Relaxed structures: amorphous Ga30Ge8Se62

A learned potential made each cell by melting and quenching, and DFT then relaxed it at 0 K.

A cell of the glass, with its volume free (Ga30Ge8Se62), relaxed in r2SCAN+rVV10:
100
Lattice="13.9585 0 0 0 13.9585 0 0 0 13.9585" pbc="T T T"
Ga 13.037 1.082 0.099
Se 12.102 3.192 0.533
Se 3.729 6.584 0.738
Se 8.181 1.443 0.768
Ga 6.657 11.756 0.943
Ga 10.182 6.473 0.961
Se 5.123 9.788 1.035
Se 12.28 11.15 0.959
Se 8.85 8.569 1.146
Se 5.35 13.71 1.128
Ge 3.652 4.318 1.256
Se 1.625 3.244 1.718
Ga 9.88 13.947 1.75
Se 0.456 0.258 1.927
Ga 10.317 10.212 2.174
Se 8.662 11.959 2.493
Se 1.554 10.188 2.579
Se 5.464 3.941 2.71
Ga 13.776 12.003 2.802
Se 13.901 6.724 2.979
Se 10.384 5.422 3.054
Ga 3.927 10.114 3.158
Se 10.6 1.341 3.514
Ga 0.751 4.567 3.471
Ga 5.38 13.841 3.46
Ga 12.881 0.827 3.828
Ga 1.486 8.148 4.022
Se 3.99 7.878 4.118
Se 5.676 11.483 4.117
Se 3.285 0.885 4.165
Se 7.309 1.019 4.242
Se 11.411 9.458 4.234
Ga 4.334 3.062 4.598
Ga 10.349 7.146 4.624
Se 8.091 8.385 4.743
Se 13.171 3.156 4.895
Se 13.074 12.687 4.923
Se 2.529 4.648 5.176
Ga 9.636 9.912 5.896
Se 2.538 11.614 5.942
Se 8.672 12.178 6.034
Se 1.229 8.25 6.44
Ga 3.037 13.861 6.38
Ge 6.71 1.302 6.473
Ge 1.014 3.349 6.525
Se 11.672 6.504 6.506
Ga 3.649 8.144 6.55
Ga 6.189 11.524 6.465
Se 5.455 3.227 6.703
Ga 7.463 8.018 7.079
Ga 1.104 10.515 7.49
Se 5.334 13.543 7.511
Se 1.53 1.325 7.596
Se 4.399 6.126 7.618
Se 5.547 9.481 7.614
Se 7.82 5.797 7.66
Se 12.652 10.404 7.66
Se 11.955 0.233 7.876
Se 8.566 1.649 7.913
Ge 9.666 13.533 7.912
Ga 9.967 6.729 8.105
Se 9.372 9.144 8.187
Se 0.443 4.921 8.282
Ge 2.714 5.312 9.06
Ge 12.131 12.127 9.116
Se 2.442 9.965 9.362
Se 3.347 3.118 9.846
Se 9.827 12.12 9.807
Se 3.016 13.584 9.802
Se 13.408 7.688 10.09
Se 10.477 5.798 10.403
Se 7.07 3.985 10.635
Ga 0.694 9.542 10.838
Se 3.749 6.584 10.932
Se 13.402 11.753 11.185
Se 6.143 0.552 11.31
Ga 4.89 4.375 11.324
Se 5.01 10.411 11.349
Ga 1.39 13.222 11.431
Ga 8.261 5.842 11.503
Ga 4.51 12.734 11.466
Ge 11.67 7.527 11.642
Se 7.152 7.918 11.613
Se 10.767 9.696 11.71
Se 10.117 1.22 11.764
Se 0.256 1.357 11.893
Ga 1.97 3.164 11.988
Se 0.577 4.98 12.437
Ge 8.095 0.198 12.596
Se 7.66 11.664 12.69
Ga 2.215 6.611 12.846
Ga 8.706 9.285 12.763
Se 1.464 8.976 13.106
Se 4.112 2.963 13.236
Ga 3.507 10.331 13.163
Se 2.737 12.647 13.375
Ga 9.949 2.834 13.62
Se 8.678 4.945 13.745
Se 12.263 6.957 13.849
Se 11.306 13.184 13.765

A cell of the glass, with its volume free (Ga30Ge8Se62), relaxed in r2SCAN+rVV10:
100
Lattice="13.8897 0 0 0 13.8897 0 0 0 13.8897" pbc="T T T"
Ga 13.614 13.086 0.177
Se 1.18 11.259 0.289
Ga 3.106 1.517 0.734
Ga 6.95 1.624 0.661
Se 11.094 3.069 0.843
Ga 13.657 3.027 0.852
Ga 10.679 5.661 0.874
Se 8.973 0.376 0.98
Se 6.537 11.822 1.176
Se 3.297 3.818 1.414
Se 8.67 6.72 1.589
Se 10.428 10.404 1.776
Se 12.341 6.935 1.925
Se 12.319 13.756 2.057
Se 3.682 9.286 2.339
Se 2.806 13.747 2.469
Ga 10.367 8.091 2.564
Ge 8.413 11.291 2.568
Ga 5.429 10.768 3.014
Se 6.383 1.865 3.163
Se 0.031 3.077 3.229
Ge 4.619 3.544 3.309
Se 0.014 10.096 3.267
Se 5.665 5.721 3.504
Se 1.567 6.397 3.63
Ga 13.086 12.309 3.735
Ga 3.753 7.246 3.828
Ga 1.51 1.392 3.918
Ga 4.625 0.416 4.013
Se 7.33 9.667 4.033
Se 8.601 13.134 4.045
Se 8.73 4.465 4.537
Se 10.406 8.502 5.127
Ge 12.477 9.744 5.084
Se 4.926 12.164 5.063
Se 10.8 1.571 5.198
Se 3.485 2.357 5.167
Se 0.667 13.53 5.391
Se 11.516 11.834 5.522
Ga 7.383 11.76 5.566
Se 12.456 5.088 5.697
Ga 7.043 5.639 5.791
Ge 10.497 3.869 5.933
Ga 1.536 7.103 5.893
Se 3.775 8.281 6.051
Ga 12.775 0.804 6.581
Ga 11.669 7.082 6.665
Se 7.531 7.777 6.668
Se 7.137 0.863 6.887
Se 13.647 8.552 6.882
Se 5.544 4.53 7.198
Ga 9.465 1.146 7.316
Se 1.878 5.435 7.543
Ga 4.054 6.318 7.525
Se 8.6 11.213 7.477
Se 0.047 2.538 7.671
Se 3.672 0.186 8.231
Se 9.816 3.469 8.231
Se 4.733 10.706 8.366
Se 11.298 0.09 8.522
Ga 8.298 7.274 8.842
Se 10.732 6.771 8.914
Ge 5.988 0.485 8.977
Ga 11.98 2.44 8.969
Ga 6.939 10.947 9.147
Se 11.742 10.433 9.238
Ge 3.243 2.747 9.288
Se 5.84 2.676 9.896
Se 4.172 7.561 9.927
Se 0.102 6.743 10.127
Se 1.34 10.447 10.135
Ge 12.225 8.344 10.167
Se 2.689 0.578 10.32
Se 7.523 5.554 10.296
Ga 3.661 10.123 10.404
Se 7.938 9.107 10.465
Se 6.923 12.945 10.561
Ga 6.346 7.412 11.134
Se 12.773 2.924 11.199
Se 9.149 1.773 11.303
Ga 11.249 11.097 11.524
Se 3.122 4.056 11.83
Ga 13.029 5.354 11.832
Ga 3.506 6.41 11.998
Se 12.22 13.291 12.071
Se 10.567 5.64 12.236
Ga 5.301 2.96 12.26
Ga 0.771 9.82 12.325
Se 9.063 11.53 12.319
Ge 10.665 3.224 12.358
Se 4.774 10.754 12.42
Se 12.209 9.025 12.512
Ga 9.812 13.754 12.69
Se 4.972 0.739 13.292
Se 2.007 7.871 13.283
Se 0.989 1.32 13.438
Se 5.504 6.967 13.38
Se 6.981 3.835 13.706
Se 0.369 5.14 13.848
Ga 4.126 8.971 13.8

A cell of the glass, with its volume free (Ga30Ge8Se62), relaxed in r2SCAN+rVV10:
100
Lattice="13.9661 0 0 0 13.9661 0 0 0 13.9661" pbc="T T T"
Se 4.048 12.014 0.096
Ga 0.888 2.308 0.224
Se 12.491 1.551 0.316
Se 4.008 4.849 0.312
Se 12.141 8.669 0.443
Se 0.236 12.117 0.464
Se 9.14 1.831 0.703
Se 6.829 7.017 1.082
Ga 9.404 4.237 1.456
Se 11.664 4.944 1.62
Ge 4.681 6.52 1.875
Se 3.358 8.46 1.896
Se 5.029 1.392 2.087
Ge 3.581 3.433 2.155
Se 8.609 10.357 2.283
Ga 7.386 1.971 2.386
Se 12.457 10.399 2.522
Se 1.449 2.654 2.597
Ga 7.862 8.106 2.913
Se 8.484 0.024 3.42
Se 7.951 4.043 3.353
Se 10.028 7.153 3.447
Se 0.268 6.742 3.634
Ga 10.539 9.581 3.707
Se 4.916 11.722 3.661
Ga 7.39 11.797 3.776
Se 4.329 5.051 3.908
Ga 4.367 9.345 3.883
Se 0.445 10.868 3.928
Se 12.203 2.939 4.216
Se 6.222 7.995 4.644
Ga 2.325 6.255 4.912
Se 11.823 13.358 5.022
Ga 13.24 4.923 5.079
Ga 0.545 8.77 5.124
Se 2.004 0.308 5.384
Ga 0.097 12.837 5.586
Se 2.943 8.512 5.705
Ga 7.87 0.381 5.752
Se 5.598 1.032 5.949
Ga 10.098 7.382 5.913
Se 10.379 9.724 6.025
Ga 5.359 12.63 5.99
Ge 11.753 1.512 6.076
Se 7.735 11.898 6.179
Se 1.22 4.957 6.68
Se 11.654 5.668 6.735
Se 8.278 6.007 6.828
Se 9.409 1.756 7.042
Ga 6.461 7.579 7.094
Se 13.562 8.931 7.248
Se 4.002 11.637 7.623
Ge 2.564 13.507 7.575
Se 4.547 6.307 7.651
Ga 13.621 6.658 7.772
Se 0.506 12.192 7.927
Se 12.976 1.921 8.002
Se 6.558 9.589 8.269
Se 6.616 3.231 8.708
Se 10.782 12.376 8.82
Ga 12.768 13.677 8.938
Se 9.981 8.556 9.02
Ga 9.368 0.239 9.119
Ga 9.151 6.326 9.107
Se 3.086 1.226 9.177
Se 2.489 8.484 9.248
Se 7.01 13.401 9.355
Ge 5.451 5.127 9.462
Ga 5.458 1.353 9.675
Se 10.609 4.637 9.815
Se 13.381 6.536 10.206
Ga 6.829 8.785 10.476
Se 7.231 6.37 10.644
Ga 11.575 8.189 10.663
Ge 0.741 8.531 10.802
Se 12.981 10.213 10.831
Se 2.387 11.606 10.873
Se 3.658 4.995 10.958
Se 13.718 0.18 11.054
Se 9.943 1.522 11.132
Ga 3.323 7.367 11.228
Ga 6.846 12.039 11.436
Se 8.307 10.194 11.688
Ge 4.52 11.2 11.811
Se 5.786 2.105 12.063
Ga 10.509 4.956 12.152
Se 5.058 8.799 12.179
Ga 11.745 0.124 12.317
Ga 8.022 1.281 12.566
Se 10.615 7.521 12.763
Se 2.546 1.117 12.918
Se 1.588 7.886 12.863
Ga 1.883 12.726 12.915
Se 0.543 4.382 13.061
Se 10.634 12.162 13.103
Ga 12.595 10.811 13.246
Se 8.405 4.701 13.266
Ge 12.259 3.899 13.52
Se 7.25 13.183 13.543
Ga 4.91 0.396 13.704

A cell of the glass, with its volume free (Ga30Ge8Se62), relaxed in r2SCAN+rVV10:
100
Lattice="13.8742 0 0 0 13.8742 0 0 0 13.8742" pbc="T T T"
Se 8.987 10.365 0.154
Ge 5.221 13.515 0.152
Ga 10.427 8.321 0.272
Se 4.55 11.265 0.529
Se 3.799 1.598 0.606
Ga 10.695 4.707 0.641
Ga 11.105 11.442 0.839
Se 2.784 4.771 0.922
Ga 0.64 3.834 1.182
Se 9.008 6.537 1.157
Se 1.001 12.962 1.374
Ga 13.022 0.812 1.477
Se 12.811 5.594 1.62
Se 12.001 9.399 1.913
Se 6.843 13.721 1.861
Se 10.331 2.787 1.982
Se 11.162 13.395 2.151
Se 2.645 8.803 2.352
Ga 2.908 6.406 2.739
Se 0.115 2.343 3.12
Ga 12.035 3.863 3.189
Se 5.325 6.187 3.204
Se 6.353 9.665 3.705
Ga 5.365 13.822 3.719
Se 4.184 2.181 3.913
Se 7.854 3.514 4.025
Ga 10.793 9.465 3.997
Ga 3.905 9.726 4.094
Se 9.596 11.528 4.266
Se 3.465 12.293 4.345
Se 1.36 5.613 4.359
Se 9.419 7.559 4.396
Ga 5.66 4.184 4.533
Se 13.53 12.29 4.665
Ge 6.098 7.614 5.296
Se 12.794 8.7 5.42
Ga 7.473 11.006 5.407
Se 11.592 4.553 5.51
Se 11.396 1.052 5.722
Ga 11.385 12.527 5.729
Se 6.749 13.36 5.712
Ge 11.142 6.912 5.842
Ga 9.114 3.91 5.968
Ga 3.347 2.685 6.115
Ga 2.6 6.271 6.221
Se 3.799 8.46 6.206
Se 0.93 2.613 6.409
Ga 4.498 12.779 6.508
Se 0.867 11.616 6.611
Se 4.551 4.672 6.7
Se 9.5 1.707 6.982
Se 8.19 5.701 7.243
Se 7.656 9.716 7.408
Se 3.945 0.981 7.748
Ge 12.101 9.4 7.703
Se 11.082 11.505 7.859
Se 10.752 7.489 8.1
Ge 1.537 1.097 8.182
Se 1.272 6.245 8.184
Se 0.193 13.053 8.326
Se 4.355 11.391 8.385
Ga 0.321 4.063 8.453
Se 11.868 4.375 8.916
Ge 6.669 11.293 8.877
Se 7.77 13.397 9.027
Ga 10.523 2.448 9.119
Se 5.402 6.762 9.387
Ga 7.529 5.266 9.499
Se 13.795 9.726 9.649
Se 1.087 2.368 10.049
Se 8.13 2.924 9.962
Se 11.321 0.459 10.144
Se 9.95 9.501 10.179
Se 4.455 3.635 10.783
Se 3.583 9.465 10.777
Ge 9.304 13.348 10.976
Ga 6.522 8.013 11.113
Ga 1.451 8.38 11.078
Se 6.608 10.483 11.174
Se 8.568 6.668 11.256
Ga 11.999 9.587 11.303
Ga 4.066 5.893 11.387
Ga 8.971 11.022 11.653
Se 2.008 12.877 11.685
Se 5.699 0.179 11.823
Se 1.712 6.186 11.767
Se 10.813 4.277 12.233
Ga 8.957 2.82 12.297
Se 12.012 11.85 12.466
Ga 5.282 2.449 12.572
Ge 3.078 10.805 12.618
Se 12.167 7.681 12.663
Se 9.083 0.582 13.054
Se 5.377 7.173 13.147
Ga 0.352 11.819 13.223
Se 13.745 2.12 13.341
Ga 7.422 5.853 13.257
Se 1.145 9.551 13.36
Ga 1.816 0.651 13.532
Se 7.123 3.527 13.848

A cell of the glass, with its volume free (Ga30Ge8Se62), relaxed in r2SCAN+rVV10:
100
Lattice="13.8588 0 0 0 13.8588 0 0 0 13.8588" pbc="T T T"
Ga 12.843 0.974 0.056
Se 9.787 11.49 0.182
Se 3.44 0.394 0.288
Ga 5.647 1.42 0.296
Ga 4.437 10.015 0.308
Ge 0.749 11.15 0.3
Ga 9.366 1.185 0.384
Ga 8.327 9.68 0.573
Se 7.332 13.533 0.596
Se 13.086 9.386 0.736
Se 12.678 5.738 1.004
Ga 10.895 4.112 1.473
Se 13.435 12.915 1.517
Se 9.41 7.804 1.628
Se 2.707 10.993 1.615
Ga 11.668 11.13 1.552
Se 2.485 3.894 1.747
Se 6.284 10.253 1.921
Ga 7.627 6.047 1.969
Se 12.377 2.25 2.182
Ga 0.21 3.977 2.191
Se 5.912 2.43 2.49
Se 1.701 7.273 2.766
Ge 7.258 0.542 2.87
Se 9.611 0.892 3.02
Se 5.566 6.553 3.101
Ga 13.17 6.719 3.177
Se 9.52 4.962 3.303
Se 4.539 12.647 3.509
Ge 6.014 8.696 3.849
Ga 9.721 8.834 3.775
Se 10.587 11.14 3.751
Se 1.72 1.212 4.141
Se 0.614 11.037 4.195
Ga 1.86 9.083 4.34
Se 13.611 4.687 4.525
Se 6.647 12.839 4.532
Ga 9.381 2.867 4.563
Ga 1.875 5.822 4.834
Se 11.745 7.831 4.826
Ga 12.448 10.196 5.024
Se 4.15 9.729 5.098
Ge 3.186 13.651 5.208
Se 7.864 8.927 5.28
Se 3.715 4.52 5.352
Se 12.653 13.777 5.487
Se 7.436 3.086 5.925
Ga 2.485 2.621 5.99
Se 11.057 2.836 6.271
Se 1.319 7.72 6.33
Se 4.625 1.191 6.505
Se 8.935 13.186 6.932
Ga 3.552 8.295 7.097
Se 2.168 12.448 7.129
Ga 0.191 0.44 7.33
Se 5.46 7.038 7.25
Ga 11.283 12.996 7.255
Se 12.446 10.787 7.376
Ge 9.175 3.561 7.469
Se 1.021 2.558 7.818
Se 9.17 5.784 8.229
Se 5.641 11.483 8.22
Ga 4.157 13.417 8.248
Ge 7.998 11.813 8.593
Se 8.73 9.427 8.682
Se 5.375 3.571 8.807
Se 12.462 7.207 8.76
Ga 11.222 9.392 8.834
Se 1.964 5.456 8.929
Ga 4.352 5.75 8.91
Se 2.494 9.304 9.307
Se 12.481 13.686 9.287
Se 9.016 2.485 9.697
Ge 0.923 7.392 9.737
Se 12.393 3.811 10.139
Se 3.197 0.65 10.246
Ga 10.211 4.76 10.157
Ga 11.307 1.751 10.277
Se 5.532 6.993 10.671
Se 8.591 12.505 10.745
Ge 4.668 2.636 10.805
Ga 9.068 10.188 11.135
Ga 11.91 7.451 11.241
Ga 4.04 8.855 11.182
Se 11.501 9.93 11.176
Se 9.982 6.342 11.933
Se 1.037 11.776 11.921
Se 6.513 1.925 12.002
Se 0.327 7.274 11.996
Se 4.954 11.095 12.016
Se 3.336 4.151 12.073
Ga 3.186 12.861 12.118
Se 7.554 8.89 12.387
Se 10.971 0.313 12.54
Se 0.395 2.102 12.45
Ga 4.958 6.076 12.881
Se 3.389 7.938 13.404
Se 9.496 3.441 13.575
Ga 2.316 2.553 13.689
Se 6.868 5.075 13.802

A cell of the glass, with its volume free (Ga30Ge8Se62), relaxed in r2SCAN+rVV10:
100
Lattice="14.0206 0 0 0 14.0206 0 0 0 14.0206" pbc="T T T"
Se 0.5 6.159 0.084
Se 0.381 1.972 0.226
Ga 5.718 4.051 0.289
Se 12.363 10.243 0.441
Ge 9.97 10.258 0.444
Se 8.039 5.147 0.541
Ga 3.956 7.064 0.536
Se 6.177 1.824 0.699
Ge 9.625 3.254 0.652
Ga 10.758 13.638 1.092
Ga 0.661 13.867 1.202
Se 11.675 4.23 1.335
Se 6.087 7.956 1.534
Se 9.512 8.162 1.463
Se 2.526 8.697 1.489
Se 9.033 12.089 1.576
Ge 4.565 9.868 1.685
Se 3.966 4.97 1.766
Se 3.019 0.025 2.005
Se 9.532 1.49 2.155
Se 12.763 13.396 2.627
Se 13.535 8.438 2.762
Ga 13.018 10.92 2.956
Ga 11.158 8.388 3.101
Ga 5.379 6.283 3.253
Se 5.235 11.04 3.588
Ga 3.287 12.406 3.752
Se 0.6 5.19 3.923
Se 1.445 10.872 3.941
Se 7.228 5.088 4.161
Se 10.892 10.629 4.2
Se 3.752 3.116 4.597
Ga 13.67 7.151 4.822
Se 7.947 8.476 4.935
Se 11.202 6.849 5.012
Se 3.851 7.075 5.041
Se 0.437 1.394 5.311
Ge 5.921 3.539 5.341
Se 6.942 1.424 5.448
Ga 2.398 4.941 5.405
Se 10.915 3.377 5.49
Se 3.666 13.832 5.715
Ga 10.189 8.928 5.831
Se 7.453 11.997 6.134
Se 10.623 13.863 6.084
Ga 9.144 1.713 6.235
Ge 12.332 1.463 6.275
Ga 1.571 10.526 6.339
Se 0.381 8.387 6.824
Se 4.035 10.28 6.791
Ga 5.253 12.4 6.914
Ga 1.452 13.843 6.858
Ge 5.243 6.831 6.99
Se 7.386 7.819 7.151
Se 0.199 11.992 7.532
Se 5.407 4.442 7.611
Se 1.707 4.638 7.656
Ge 11.048 3.835 7.894
Se 10.164 9.419 8.11
Ga 8.348 10.953 8.077
Se 11.292 6.083 8.349
Ga 1.577 6.854 8.307
Se 12.611 2.222 8.547
Se 9.018 2.704 8.604
Se 5.481 13.773 8.916
Se 2.108 0.931 9.018
Se 3.967 7.456 8.963
Ga 4.333 9.963 9.156
Ga 7.234 4.232 9.307
Se 9.301 12.852 9.388
Se 6.676 10.251 9.851
Ga 3.456 13.231 10.172
Ga 12.408 5.86 10.433
Se 7.793 6.21 10.437
Se 0.423 7.303 10.434
Ga 7.088 12.641 10.362
Se 2.727 11.015 10.516
Se 0.391 0.399 10.581
Se 12.591 10.963 10.6
Se 5.887 2.749 10.667
Se 2.449 3.776 11.287
Ga 10.444 11.778 11.269
Se 12.867 3.752 11.468
Ga 1.669 5.937 12.057
Ga 4.653 4.393 12.177
Ga 8.986 5.226 12.228
Se 3.955 6.876 12.165
Se 3.783 0.454 12.274
Ga 1.593 1.636 12.277
Se 9.476 2.774 12.303
Se 9.101 10.067 12.298
Se 11.013 6.718 12.353
Ga 7.121 1.681 12.536
Se 7.339 13.364 12.555
Ga 13.067 11.82 12.707
Se 11.449 13.671 12.758
Ge 12.552 5.124 13.38
Se 5.149 11.097 13.784
Se 1.158 11.873 13.939
Ga 3.472 12.757 13.943
